Relaxed surfaces of Mo2O5 (I-4)

Miller indices refer to the conventional cell with roughly a = 15.5 Å, c = 3.8 Å. A slab's termination, or an adsorbate's site, needn't be the most stable one. Unless it was free, the lattice is the bulk crystal's, which may come from another functional.

A (110) slab (20 Mo and 50 O atoms), relaxed in RPBE:
70
Lattice="3.827 0 0 0 22.3464 0 0 0 25.7533" pbc="T T F"
O 1.915 22.191 6.955
O 3.815 3.952 7.464
O 1.9 8.238 7.543
O 1.912 15.565 7.582
Mo 3.817 22.093 7.554
O 3.824 20.318 8.057
O 1.912 18.284 8.772
O 3.815 6.69 8.85
Mo 1.902 7.303 8.94
Mo 3.817 4.58 9.037
Mo 3.824 18.708 9.011
O 1.918 11.888 9.057
O 0.002 0.532 9.178
O 1.902 5.174 9.178
Mo 1.92 16.015 9.209
O 0.001 16.624 9.335
O 3.819 3.088 10.068
O 1.917 14.411 10.069
O 1.901 8.385 10.417
Mo 1.917 12.512 10.609
O 0.001 19.466 10.617
Mo 0.001 1.304 10.954
O 0.003 12.74 11.293
O 3.824 5.518 11.412
O 1.92 16.93 11.368
O 1.913 1.559 11.509
O 1.915 10.781 11.558
O 0.003 21.918 11.726
Mo 1.905 9.092 12.225
Mo 3.824 20.215 12.436
O 1.917 20.154 12.591
O 0.018 15.278 12.665
O 1.925 7.137 12.789
O 0 9.119 12.787
Mo 2.868 5.587 12.877
Mo 1.003 16.76 12.877
O 0 2.054 12.966
O 1.925 4.036 12.964
O 0.018 18.241 13.088
O 1.917 13.366 13.163
Mo 3.824 13.304 13.317
Mo 1.905 2.081 13.528
O 0.003 11.601 14.028
O 1.915 0.392 14.196
O 1.913 9.614 14.244
O 3.824 5.656 14.341
O 1.92 16.59 14.385
O 0.003 20.78 14.46
Mo 0.001 9.869 14.8
O 0.001 14.054 15.137
Mo 1.917 21.007 15.145
O 1.901 2.789 15.337
O 3.819 8.085 15.686
O 1.917 19.109 15.684
O 0.001 16.896 16.418
Mo 1.92 17.505 16.544
O 1.902 5.999 16.575
O 0.002 10.641 16.575
Mo 3.817 6.593 16.717
Mo 3.824 14.812 16.742
O 1.918 21.632 16.696
Mo 1.902 3.87 16.813
O 3.815 4.483 16.903
O 1.912 15.236 16.981
O 3.824 13.202 17.697
O 1.9 2.935 18.21
Mo 3.817 11.427 18.2
O 1.912 17.954 18.171
O 3.815 7.221 18.289
O 1.915 11.329 18.798

A (110) slab with C added as an adsorbate (1 C, 40 Mo and 100 O atoms), relaxed in RPBE with the first 72 atoms held:
141
Lattice="7.654 0 0 0 22.3464 0 0 0 25.7533" pbc="T T F"
O 1.915 22.191 5.705
O 5.742 22.191 5.705
O 3.815 3.952 6.214
O 7.642 3.952 6.214
O 1.9 8.238 6.293
O 5.727 8.238 6.293
O 1.912 15.565 6.332
O 5.739 15.565 6.332
Mo 3.817 22.093 6.304
Mo 7.644 22.093 6.304
O 3.824 20.318 6.807
O 7.651 20.318 6.807
O 1.912 18.284 7.522
O 5.739 18.284 7.522
O 3.815 6.69 7.6
O 7.642 6.69 7.6
Mo 1.902 7.303 7.69
Mo 5.729 7.303 7.69
Mo 3.817 4.58 7.787
Mo 7.644 4.58 7.787
O 1.918 11.888 7.807
O 5.745 11.888 7.807
Mo 3.824 18.708 7.761
Mo 7.651 18.708 7.761
O 0.002 0.532 7.928
O 3.829 0.532 7.928
O 1.902 5.174 7.928
O 5.729 5.174 7.928
Mo 1.92 16.015 7.959
Mo 5.747 16.015 7.959
O 0.001 16.624 8.085
O 3.828 16.624 8.085
O 3.819 3.088 8.818
O 7.646 3.088 8.818
O 1.917 14.411 8.819
O 5.744 14.411 8.819
O 1.901 8.385 9.167
O 5.728 8.385 9.167
Mo 1.917 12.512 9.359
Mo 5.744 12.512 9.359
O 0.001 19.466 9.367
O 3.828 19.466 9.367
Mo 0.001 1.304 9.704
Mo 3.828 1.304 9.704
O 0.003 12.74 10.043
O 3.83 12.74 10.043
O 1.92 16.93 10.118
O 5.747 16.93 10.118
O 3.824 5.518 10.162
O 7.651 5.518 10.162
O 1.913 1.559 10.259
O 5.74 1.559 10.259
O 1.915 10.781 10.308
O 5.742 10.781 10.308
O 0.003 21.918 10.476
O 3.83 21.918 10.476
Mo 1.905 9.092 10.975
Mo 5.732 9.092 10.975
Mo 3.824 20.215 11.186
Mo 7.651 20.215 11.186
O 1.917 20.154 11.341
O 5.744 20.154 11.341
O 0.018 15.278 11.415
O 3.845 15.278 11.415
O 0 9.119 11.537
O 3.827 9.119 11.537
Mo 2.868 5.587 11.627
Mo 6.695 5.587 11.627
Mo 1.003 16.76 11.627
Mo 4.83 16.76 11.627
O 1.925 4.036 11.714
O 5.752 4.036 11.714
O 1.929 7.143 11.546
O 5.753 7.142 11.549
O 0.001 2.057 11.715
O 3.828 2.06 11.712
O 0.02 18.244 11.836
O 3.844 18.242 11.837
O 1.926 13.383 11.869
O 5.739 13.383 11.881
Mo 3.825 13.296 12.038
Mo 7.652 13.258 12.009
Mo 1.905 2.079 12.278
Mo 5.732 2.081 12.277
O 0.007 11.621 12.722
O 3.831 11.618 12.762
O 1.92 0.39 12.938
O 5.738 0.391 12.938
O 1.933 9.652 13.046
O 5.725 9.651 13.046
O 0.001 5.638 13.086
O 3.826 5.654 13.089
O 1.905 16.597 13.139
O 5.752 16.599 13.132
O 0.002 20.79 13.207
O 3.83 20.774 13.213
Mo 3.831 9.879 13.574
Mo 0.004 9.839 13.671
O 0.001 14.026 13.934
O 3.824 14.085 13.855
Mo 1.915 21.006 13.9
Mo 5.746 21.013 13.899
O 1.902 2.78 14.087
O 5.731 2.78 14.087
O 7.652 8.048 14.398
O 1.893 19.121 14.443
O 5.766 19.123 14.445
O 3.824 8.086 14.455
O 3.829 16.956 15.149
O 7.647 10.602 15.19
O 1.915 5.973 15.33
O 5.724 5.973 15.328
O 3.826 10.666 15.291
O -0.001 16.9 15.252
Mo 1.913 17.531 15.34
Mo 5.75 17.531 15.327
Mo 3.823 14.892 15.422
O 1.922 21.646 15.445
O 5.743 21.648 15.446
Mo 3.821 6.583 15.466
Mo 7.648 6.561 15.471
Mo 7.647 14.815 15.507
Mo 1.91 3.854 15.569
Mo 5.729 3.853 15.569
O 3.819 4.46 15.654
O 7.646 4.472 15.657
O 5.732 15.248 15.723
O 1.916 15.283 15.736
O 3.821 13.27 16.379
O 7.651 13.465 16.729
Mo 3.824 11.538 16.948
O 5.701 17.998 16.943
O 1.901 2.914 16.961
O 5.734 2.913 16.961
O 3.82 7.18 17.046
O 7.645 7.207 17.026
O 1.95 18.015 16.951
O 2.112 11.412 17.608
O 5.54 11.423 17.606
Mo 7.651 11.837 17.833
C 0.004 12.446 19.425

A (110) slab with C added as an adsorbate (1 C, 40 Mo and 100 O atoms), relaxed in RPBE with the first 72 atoms held:
141
Lattice="7.654 0 0 0 22.3464 0 0 0 25.7533" pbc="T T F"
O 1.915 22.191 5.705
O 5.742 22.191 5.705
O 3.815 3.952 6.214
O 7.642 3.952 6.214
O 1.9 8.238 6.293
O 5.727 8.238 6.293
O 1.912 15.565 6.332
O 5.739 15.565 6.332
Mo 3.817 22.093 6.304
Mo 7.644 22.093 6.304
O 3.824 20.318 6.807
O 7.651 20.318 6.807
O 1.912 18.284 7.522
O 5.739 18.284 7.522
O 3.815 6.69 7.6
O 7.642 6.69 7.6
Mo 1.902 7.303 7.69
Mo 5.729 7.303 7.69
Mo 3.817 4.58 7.787
Mo 7.644 4.58 7.787
O 1.918 11.888 7.807
O 5.745 11.888 7.807
Mo 3.824 18.708 7.761
Mo 7.651 18.708 7.761
O 0.002 0.532 7.928
O 3.829 0.532 7.928
O 1.902 5.174 7.928
O 5.729 5.174 7.928
Mo 1.92 16.015 7.959
Mo 5.747 16.015 7.959
O 0.001 16.624 8.085
O 3.828 16.624 8.085
O 3.819 3.088 8.818
O 7.646 3.088 8.818
O 1.917 14.411 8.819
O 5.744 14.411 8.819
O 1.901 8.385 9.167
O 5.728 8.385 9.167
Mo 1.917 12.512 9.359
Mo 5.744 12.512 9.359
O 0.001 19.466 9.367
O 3.828 19.466 9.367
Mo 0.001 1.304 9.704
Mo 3.828 1.304 9.704
O 0.003 12.74 10.043
O 3.83 12.74 10.043
O 1.92 16.93 10.118
O 5.747 16.93 10.118
O 3.824 5.518 10.162
O 7.651 5.518 10.162
O 1.913 1.559 10.259
O 5.74 1.559 10.259
O 1.915 10.781 10.308
O 5.742 10.781 10.308
O 0.003 21.918 10.476
O 3.83 21.918 10.476
Mo 1.905 9.092 10.975
Mo 5.732 9.092 10.975
Mo 3.824 20.215 11.186
Mo 7.651 20.215 11.186
O 1.917 20.154 11.341
O 5.744 20.154 11.341
O 0.018 15.278 11.415
O 3.845 15.278 11.415
O 0 9.119 11.537
O 3.827 9.119 11.537
Mo 2.868 5.587 11.627
Mo 6.695 5.587 11.627
Mo 1.003 16.76 11.627
Mo 4.83 16.76 11.627
O 1.925 4.036 11.714
O 5.752 4.036 11.714
O 1.931 7.146 11.547
O 5.751 7.142 11.542
O 3.836 2.056 11.71
O 7.645 2.055 11.718
O 1.93 13.343 11.809
O 3.856 18.247 11.837
O 0.018 18.255 11.845
O 5.77 13.381 11.935
Mo 0.017 13.292 12.047
Mo 3.848 13.332 12.077
Mo 5.73 2.03 12.286
Mo 1.907 2.085 12.267
O 0.01 11.596 12.767
O 3.84 11.633 12.773
O 1.916 0.381 12.908
O 5.734 0.353 12.938
O 5.743 9.641 13.049
O 0.008 5.672 13.087
O 3.825 5.659 13.088
O 1.926 9.657 13.066
O 1.934 16.591 13.1
O 5.735 16.583 13.14
O 3.84 20.759 13.239
O 7.635 20.783 13.232
Mo 0.012 9.881 13.58
Mo 3.838 9.909 13.571
O 3.894 14.155 13.838
O 0.117 14.026 13.876
Mo 5.742 20.893 13.926
Mo 1.914 21.042 13.885
O 1.921 2.747 14.085
O 5.714 2.741 14.087
O 1.855 19.141 14.428
O 0.004 8.084 14.475
O 3.833 8.092 14.463
O 5.747 19.069 14.481
O 3.701 17 15.138
O 0.051 16.921 15.208
O 1.92 5.958 15.283
O 5.722 5.953 15.262
O 0.039 10.637 15.33
O 3.769 10.712 15.257
Mo 5.719 17.354 15.323
Mo 7.648 6.523 15.402
Mo 3.825 6.57 15.435
Mo 3.972 15.001 15.417
Mo 1.84 17.605 15.38
O 5.726 21.598 15.444
O 1.939 21.679 15.429
Mo 0.17 14.691 15.525
Mo 1.915 3.83 15.56
Mo 5.727 3.828 15.555
O 7.647 4.413 15.574
O 5.949 15.241 15.58
O 3.822 4.45 15.65
O 1.947 15.382 15.735
O 3.875 13.448 16.413
O 0.12 13.289 16.558
Mo 3.876 11.615 16.901
O 1.896 2.9 16.959
O 5.742 2.902 16.957
O 7.625 6.97 17.024
O 3.834 7.134 17.026
O 5.637 17.729 16.963
O 1.876 18.137 16.981
Mo 0.008 11.018 17.171
C 2.141 11.446 17.434
O 5.855 11.472 17.595
O 0.195 9.548 17.976

A (110) slab with C added as an adsorbate (1 C, 40 Mo and 100 O atoms), relaxed in RPBE with the first 72 atoms held:
141
Lattice="7.654 0 0 0 22.3464 0 0 0 25.7533" pbc="T T F"
O 1.915 22.191 5.705
O 5.742 22.191 5.705
O 3.815 3.952 6.214
O 7.642 3.952 6.214
O 1.9 8.238 6.293
O 5.727 8.238 6.293
O 1.912 15.565 6.332
O 5.739 15.565 6.332
Mo 3.817 22.093 6.304
Mo 7.644 22.093 6.304
O 3.824 20.318 6.807
O 7.651 20.318 6.807
O 1.912 18.284 7.522
O 5.739 18.284 7.522
O 3.815 6.69 7.6
O 7.642 6.69 7.6
Mo 1.902 7.303 7.69
Mo 5.729 7.303 7.69
Mo 3.817 4.58 7.787
Mo 7.644 4.58 7.787
O 1.918 11.888 7.807
O 5.745 11.888 7.807
Mo 3.824 18.708 7.761
Mo 7.651 18.708 7.761
O 0.002 0.532 7.928
O 3.829 0.532 7.928
O 1.902 5.174 7.928
O 5.729 5.174 7.928
Mo 1.92 16.015 7.959
Mo 5.747 16.015 7.959
O 0.001 16.624 8.085
O 3.828 16.624 8.085
O 3.819 3.088 8.818
O 7.646 3.088 8.818
O 1.917 14.411 8.819
O 5.744 14.411 8.819
O 1.901 8.385 9.167
O 5.728 8.385 9.167
Mo 1.917 12.512 9.359
Mo 5.744 12.512 9.359
O 0.001 19.466 9.367
O 3.828 19.466 9.367
Mo 0.001 1.304 9.704
Mo 3.828 1.304 9.704
O 0.003 12.74 10.043
O 3.83 12.74 10.043
O 1.92 16.93 10.118
O 5.747 16.93 10.118
O 3.824 5.518 10.162
O 7.651 5.518 10.162
O 1.913 1.559 10.259
O 5.74 1.559 10.259
O 1.915 10.781 10.308
O 5.742 10.781 10.308
O 0.003 21.918 10.476
O 3.83 21.918 10.476
Mo 1.905 9.092 10.975
Mo 5.732 9.092 10.975
Mo 3.824 20.215 11.186
Mo 7.651 20.215 11.186
O 1.917 20.154 11.341
O 5.744 20.154 11.341
O 0.018 15.278 11.415
O 3.845 15.278 11.415
O 0 9.119 11.537
O 3.827 9.119 11.537
Mo 2.868 5.587 11.627
Mo 6.695 5.587 11.627
Mo 1.003 16.76 11.627
Mo 4.83 16.76 11.627
O 1.925 4.036 11.714
O 5.752 4.036 11.714
O 1.933 7.107 11.584
O 5.722 7.121 11.55
O 0.007 2.067 11.728
O 3.833 2.07 11.756
O 0.017 18.244 11.837
O 3.849 18.246 11.835
O 1.909 13.347 11.878
O 5.752 13.341 11.862
Mo 3.823 13.294 12.036
Mo 7.652 13.29 12.06
Mo 1.908 2.046 12.295
Mo 5.745 2.057 12.299
O 0.007 11.585 12.783
O 3.829 11.616 12.762
O 1.914 0.369 12.971
O 5.752 0.377 12.963
O 1.916 9.609 13.017
O 5.747 9.618 13.016
O 7.628 5.666 13.11
O 1.934 16.595 13.123
O 5.738 16.592 13.134
O 3.886 5.654 13.176
O 0.002 20.751 13.22
O 3.83 20.768 13.215
Mo 0.007 9.853 13.568
Mo 3.832 9.896 13.612
O 7.647 14.055 13.846
O 3.825 14.035 13.871
Mo 1.918 20.973 13.913
Mo 5.742 20.968 13.914
O 1.906 2.8 14.072
O 5.77 2.8 14.078
O 1.945 19.082 14.447
O 0.018 8.067 14.507
O 3.841 8.079 14.466
O 5.722 19.084 14.454
Mo 3.875 6.33 14.919
O 0.012 16.896 15.157
O 0.003 10.643 15.333
O 3.831 16.859 15.263
Mo 1.941 17.484 15.326
Mo 5.743 17.479 15.334
O 3.826 10.618 15.351
Mo 7.643 14.832 15.448
O 1.999 6.005 15.471
O 5.716 6.001 15.54
Mo 0.04 6.57 15.549
Mo 3.817 14.701 15.524
O 1.906 21.595 15.466
O 5.745 21.604 15.46
Mo 1.925 3.795 15.627
Mo 5.782 3.801 15.633
O 3.851 4.347 15.615
O 0.03 4.461 15.677
O 1.92 15.247 15.66
O 5.722 15.259 15.679
O 7.651 13.227 16.396
O 3.827 13.234 16.52
O 1.934 2.755 16.946
O 1.875 17.956 16.944
O 5.786 2.761 16.952
Mo 0.002 11.461 16.95
O 5.79 17.953 16.951
O 0.055 7.173 17.132
Mo 3.827 11.176 17.122
O 1.744 11.339 17.646
O 5.915 11.334 17.645
C 3.82 9.305 17.772
O 3.815 8.203 18.162

A (110) slab with O added as an adsorbate (40 Mo and 101 O atoms), relaxed in RPBE with the first 72 atoms held:
141
Lattice="7.654 0 0 0 22.3464 0 0 0 25.7533" pbc="T T F"
O 1.915 22.191 5.705
O 5.742 22.191 5.705
O 3.815 3.952 6.214
O 7.642 3.952 6.214
O 1.9 8.238 6.293
O 5.727 8.238 6.293
O 1.912 15.565 6.332
O 5.739 15.565 6.332
Mo 3.817 22.093 6.304
Mo 7.644 22.093 6.304
O 3.824 20.318 6.807
O 7.651 20.318 6.807
O 1.912 18.284 7.522
O 5.739 18.284 7.522
O 3.815 6.69 7.6
O 7.642 6.69 7.6
Mo 1.902 7.303 7.69
Mo 5.729 7.303 7.69
Mo 3.817 4.58 7.787
Mo 7.644 4.58 7.787
O 1.918 11.888 7.807
O 5.745 11.888 7.807
Mo 3.824 18.708 7.761
Mo 7.651 18.708 7.761
O 0.002 0.532 7.928
O 3.829 0.532 7.928
O 1.902 5.174 7.928
O 5.729 5.174 7.928
Mo 1.92 16.015 7.959
Mo 5.747 16.015 7.959
O 0.001 16.624 8.085
O 3.828 16.624 8.085
O 3.819 3.088 8.818
O 7.646 3.088 8.818
O 1.917 14.411 8.819
O 5.744 14.411 8.819
O 1.901 8.385 9.167
O 5.728 8.385 9.167
Mo 1.917 12.512 9.359
Mo 5.744 12.512 9.359
O 0.001 19.466 9.367
O 3.828 19.466 9.367
Mo 0.001 1.304 9.704
Mo 3.828 1.304 9.704
O 0.003 12.74 10.043
O 3.83 12.74 10.043
O 1.92 16.93 10.118
O 5.747 16.93 10.118
O 3.824 5.518 10.162
O 7.651 5.518 10.162
O 1.913 1.559 10.259
O 5.74 1.559 10.259
O 1.915 10.781 10.308
O 5.742 10.781 10.308
O 0.003 21.918 10.476
O 3.83 21.918 10.476
Mo 1.905 9.092 10.975
Mo 5.732 9.092 10.975
Mo 3.824 20.215 11.186
Mo 7.651 20.215 11.186
O 1.917 20.154 11.341
O 5.744 20.154 11.341
O 0.018 15.278 11.415
O 3.845 15.278 11.415
O 0 9.119 11.537
O 3.827 9.119 11.537
Mo 2.868 5.587 11.627
Mo 6.695 5.587 11.627
Mo 1.003 16.76 11.627
Mo 4.83 16.76 11.627
O 1.925 4.036 11.714
O 5.752 4.036 11.714
O 1.93 7.148 11.543
O 5.751 7.137 11.534
O 0 2.053 11.718
O 3.829 2.054 11.717
O 1.918 13.35 11.814
O 0.013 18.247 11.85
O 3.853 18.239 11.831
O 5.742 13.377 11.941
Mo 7.646 13.308 12.048
Mo 3.825 13.3 12.053
Mo 1.906 2.074 12.281
Mo 5.732 2.075 12.282
O 0.009 11.599 12.736
O 3.824 11.595 12.743
O 1.917 0.385 12.939
O 5.74 0.384 12.951
O 5.741 9.62 12.99
O 0.002 5.675 13.086
O 3.827 5.668 13.085
O 1.915 9.661 13.073
O 1.946 16.586 13.096
O 5.727 16.576 13.168
O 3.837 20.77 13.219
O 7.649 20.776 13.22
Mo 3.841 9.895 13.577
Mo 7.644 9.9 13.572
O 3.824 14.039 13.874
O 7.652 14.041 13.872
Mo 1.918 20.988 13.893
Mo 5.745 21.003 13.914
O 1.904 2.783 14.087
O 5.731 2.782 14.088
O 1.916 19.103 14.403
O 3.82 8.119 14.487
O 7.653 8.122 14.484
O 5.744 19.104 14.503
O 4.087 10.732 15.232
O 7.39 10.739 15.224
O 0.032 16.896 15.159
O 3.798 16.901 15.19
Mo 5.749 17.442 15.24
O 1.907 6.005 15.328
O 5.733 5.998 15.314
Mo 1.918 17.536 15.37
O 1.92 21.621 15.44
Mo 3.822 6.597 15.482
Mo 7.648 6.598 15.474
Mo 3.826 14.815 15.47
Mo 7.651 14.814 15.468
O 5.747 21.647 15.457
Mo 1.906 3.872 15.559
Mo 5.733 3.874 15.558
O 3.818 4.483 15.635
O 7.648 4.483 15.632
O 5.739 14.92 15.66
O 1.912 15.418 15.72
O 0.313 13.284 16.539
O 3.511 13.285 16.539
Mo 7.241 11.563 16.944
O 5.752 17.713 16.908
O 1.903 2.936 16.953
O 5.733 2.944 16.957
Mo 4.231 11.563 16.951
O 1.9 18.094 16.959
O 3.839 7.153 17.07
O 7.629 7.152 17.063
O 5.737 12.304 17.831
O 0.383 10.619 18.091
O 3.431 10.63 18.106

A (110) slab (40 Mo and 100 O atoms), relaxed in RPBE with the first 72 atoms held:
140
Lattice="7.654 0 0 0 22.3464 0 0 0 25.7533" pbc="T T F"
O 1.915 22.191 5.705
O 5.742 22.191 5.705
O 3.815 3.952 6.214
O 7.642 3.952 6.214
O 1.9 8.238 6.293
O 5.727 8.238 6.293
O 1.912 15.565 6.332
O 5.739 15.565 6.332
Mo 3.817 22.093 6.304
Mo 7.644 22.093 6.304
O 3.824 20.318 6.807
O 7.651 20.318 6.807
O 1.912 18.284 7.522
O 5.739 18.284 7.522
O 3.815 6.69 7.6
O 7.642 6.69 7.6
Mo 1.902 7.303 7.69
Mo 5.729 7.303 7.69
Mo 3.817 4.58 7.787
Mo 7.644 4.58 7.787
O 1.918 11.888 7.807
O 5.745 11.888 7.807
Mo 3.824 18.708 7.761
Mo 7.651 18.708 7.761
O 0.002 0.532 7.928
O 3.829 0.532 7.928
O 1.902 5.174 7.928
O 5.729 5.174 7.928
Mo 1.92 16.015 7.959
Mo 5.747 16.015 7.959
O 0.001 16.624 8.085
O 3.828 16.624 8.085
O 3.819 3.088 8.818
O 7.646 3.088 8.818
O 1.917 14.411 8.819
O 5.744 14.411 8.819
O 1.901 8.385 9.167
O 5.728 8.385 9.167
Mo 1.917 12.512 9.359
Mo 5.744 12.512 9.359
O 0.001 19.466 9.367
O 3.828 19.466 9.367
Mo 0.001 1.304 9.704
Mo 3.828 1.304 9.704
O 0.003 12.74 10.043
O 3.83 12.74 10.043
O 1.92 16.93 10.118
O 5.747 16.93 10.118
O 3.824 5.518 10.162
O 7.651 5.518 10.162
O 1.913 1.559 10.259
O 5.74 1.559 10.259
O 1.915 10.781 10.308
O 5.742 10.781 10.308
O 0.003 21.918 10.476
O 3.83 21.918 10.476
Mo 1.905 9.092 10.975
Mo 5.732 9.092 10.975
Mo 3.824 20.215 11.186
Mo 7.651 20.215 11.186
O 1.917 20.154 11.341
O 5.744 20.154 11.341
O 0.018 15.278 11.415
O 3.845 15.278 11.415
O 0 9.119 11.537
O 3.827 9.119 11.537
Mo 2.868 5.587 11.627
Mo 6.695 5.587 11.627
Mo 1.003 16.76 11.627
Mo 4.83 16.76 11.627
O 1.925 4.036 11.714
O 5.752 4.036 11.714
O 1.926 7.139 11.541
O 5.753 7.138 11.54
O 0 2.058 11.716
O 3.827 2.058 11.715
O 0.02 18.243 11.84
O 3.846 18.243 11.839
O 1.914 13.362 11.911
O 5.74 13.366 11.926
Mo 3.821 13.305 12.061
Mo 7.646 13.306 12.061
Mo 1.904 2.079 12.279
Mo 5.731 2.08 12.279
O 3.827 11.603 12.776
O 7.653 11.604 12.776
O 1.914 0.392 12.947
O 5.74 0.392 12.947
O 1.915 9.621 13.001
O 5.742 9.62 12.999
O 3.826 5.658 13.09
O 7.652 5.658 13.091
O 1.919 16.587 13.133
O 5.747 16.591 13.134
O 0.001 20.781 13.211
O 3.828 20.78 13.21
Mo 0.005 9.873 13.547
Mo 3.833 9.873 13.548
O 3.813 14.061 13.893
O 7.642 14.062 13.893
Mo 1.915 21.003 13.897
Mo 5.743 21.004 13.898
O 1.907 2.787 14.087
O 5.735 2.787 14.087
O 3.823 8.089 14.44
O 7.649 8.089 14.439
O 1.919 19.108 14.429
O 5.744 19.11 14.434
O 0.009 16.908 15.178
O 3.834 16.908 15.178
O 1.906 5.999 15.325
O 5.733 5.999 15.329
O 0.005 10.649 15.322
O 3.826 10.649 15.323
Mo 1.929 17.515 15.316
Mo 5.756 17.512 15.31
O 1.914 21.628 15.449
O 5.744 21.632 15.449
Mo 3.821 6.593 15.466
Mo 7.649 6.593 15.465
Mo 3.813 14.822 15.491
Mo 7.642 14.822 15.49
Mo 1.905 3.869 15.563
Mo 5.732 3.869 15.564
O 3.819 4.483 15.647
O 7.646 4.483 15.649
O 5.729 15.256 15.749
O 1.902 15.272 15.771
O 0.003 13.212 16.449
O 3.826 13.212 16.45
Mo 0.041 11.437 16.945
Mo 3.867 11.436 16.946
O 1.921 17.998 16.932
O 5.747 17.981 16.931
O 1.906 2.932 16.959
O 5.731 2.932 16.96
O 3.818 7.212 17.041
O 7.648 7.213 17.04
O 1.911 11.328 17.537
O 5.735 11.333 17.54

A (110) slab with O added as an adsorbate (40 Mo and 101 O atoms), relaxed in RPBE with the first 100 atoms held:
141
Lattice="7.654 0 0 0 22.3464 0 0 0 25.7533" pbc="T T F"
O 1.915 22.19 5.705
O 5.742 22.19 5.705
O 3.815 3.953 6.214
O 7.642 3.953 6.214
O 1.9 8.239 6.294
O 5.727 8.239 6.294
O 1.912 15.565 6.332
O 5.739 15.565 6.332
Mo 3.817 22.093 6.303
Mo 7.644 22.093 6.303
O 3.824 20.317 6.806
O 7.651 20.317 6.806
O 1.913 18.283 7.521
O 5.74 18.283 7.521
O 3.815 6.69 7.601
O 7.642 6.69 7.601
Mo 1.902 7.303 7.691
Mo 5.729 7.303 7.691
Mo 3.817 4.581 7.786
Mo 7.644 4.581 7.786
O 1.918 11.888 7.808
O 5.745 11.888 7.808
Mo 3.824 18.707 7.761
Mo 7.651 18.707 7.761
O 0.002 0.532 7.927
O 3.829 0.532 7.927
O 1.902 5.175 7.928
O 5.729 5.175 7.928
Mo 1.92 16.014 7.96
Mo 5.747 16.014 7.96
O 0.001 16.623 8.085
O 3.828 16.623 8.085
O 3.819 3.088 8.817
O 7.646 3.088 8.817
O 1.917 14.41 8.82
O 5.744 14.41 8.82
O 1.901 8.385 9.167
O 5.728 8.385 9.167
Mo 1.917 12.512 9.36
Mo 5.744 12.512 9.36
O 0.001 19.466 9.366
O 3.828 19.466 9.366
Mo 0.001 1.304 9.703
Mo 3.828 1.304 9.703
O 0.003 12.74 10.044
O 3.83 12.74 10.044
O 1.92 16.929 10.118
O 5.747 16.929 10.118
O 3.824 5.518 10.162
O 7.651 5.518 10.162
O 1.913 1.559 10.258
O 5.74 1.559 10.258
O 1.915 10.781 10.309
O 5.742 10.781 10.309
O 0.003 21.918 10.475
O 3.83 21.918 10.475
Mo 1.905 9.092 10.976
Mo 5.732 9.092 10.976
Mo 3.824 20.215 11.185
Mo 7.651 20.215 11.185
O 1.917 20.154 11.34
O 5.744 20.154 11.34
O 0.018 15.278 11.415
O 3.845 15.278 11.415
O 1.926 7.137 11.54
O 5.753 7.137 11.54
O 0 9.119 11.538
O 3.827 9.119 11.538
Mo 2.868 5.587 11.627
Mo 6.695 5.587 11.627
Mo 1.003 16.76 11.627
Mo 4.83 16.76 11.627
O 0 2.054 11.715
O 3.827 2.054 11.715
O 1.926 4.036 11.714
O 5.753 4.036 11.714
O 0.018 18.241 11.838
O 3.845 18.241 11.838
O 1.917 13.366 11.913
O 5.744 13.366 11.913
Mo 3.824 13.304 12.068
Mo 7.651 13.304 12.068
Mo 1.905 2.081 12.277
Mo 5.732 2.081 12.277
O 0.003 11.601 12.779
O 3.83 11.601 12.779
O 1.915 0.392 12.945
O 5.742 0.392 12.945
O 1.913 9.614 12.995
O 5.74 9.614 12.995
O 3.824 5.655 13.091
O 7.651 5.655 13.091
O 1.92 16.59 13.135
O 5.747 16.59 13.135
O 0.003 20.78 13.209
O 3.83 20.78 13.209
Mo 0.001 9.869 13.551
Mo 3.828 9.869 13.551
Mo 1.917 21.007 13.894
Mo 5.744 21.007 13.894
O 3.853 14.053 13.885
O 7.627 14.053 13.886
O 1.901 2.784 14.086
O 5.728 2.781 14.088
O 0.011 8.096 14.448
O 1.915 19.113 14.403
O 3.801 8.098 14.453
O 5.743 19.103 14.48
O 4.062 10.687 15.227
O 7.425 10.684 15.231
O 0.015 16.893 15.182
O 3.813 16.894 15.179
O 1.903 5.988 15.336
O 5.729 5.989 15.3
Mo 1.919 17.53 15.337
Mo 5.746 17.466 15.256
O 1.919 21.633 15.444
O 5.746 21.641 15.441
Mo 3.818 6.586 15.466
Mo 7.644 6.586 15.463
Mo 3.828 14.804 15.489
Mo 7.651 14.805 15.489
Mo 1.902 3.862 15.566
Mo 5.729 3.865 15.561
O 3.815 4.474 15.647
O 7.643 4.474 15.647
O 5.74 14.932 15.711
O 1.914 15.399 15.716
O 0.31 13.257 16.534
O 3.517 13.253 16.532
Mo 4.228 11.525 16.932
Mo 7.263 11.526 16.936
O 5.738 17.79 16.913
O 1.914 18.066 16.935
O 1.9 2.92 16.957
O 5.728 2.931 16.957
O 3.843 7.16 17.048
O 7.614 7.165 17.043
O 5.745 12.256 17.803
O 0.41 10.61 18.104
O 3.434 10.597 18.094
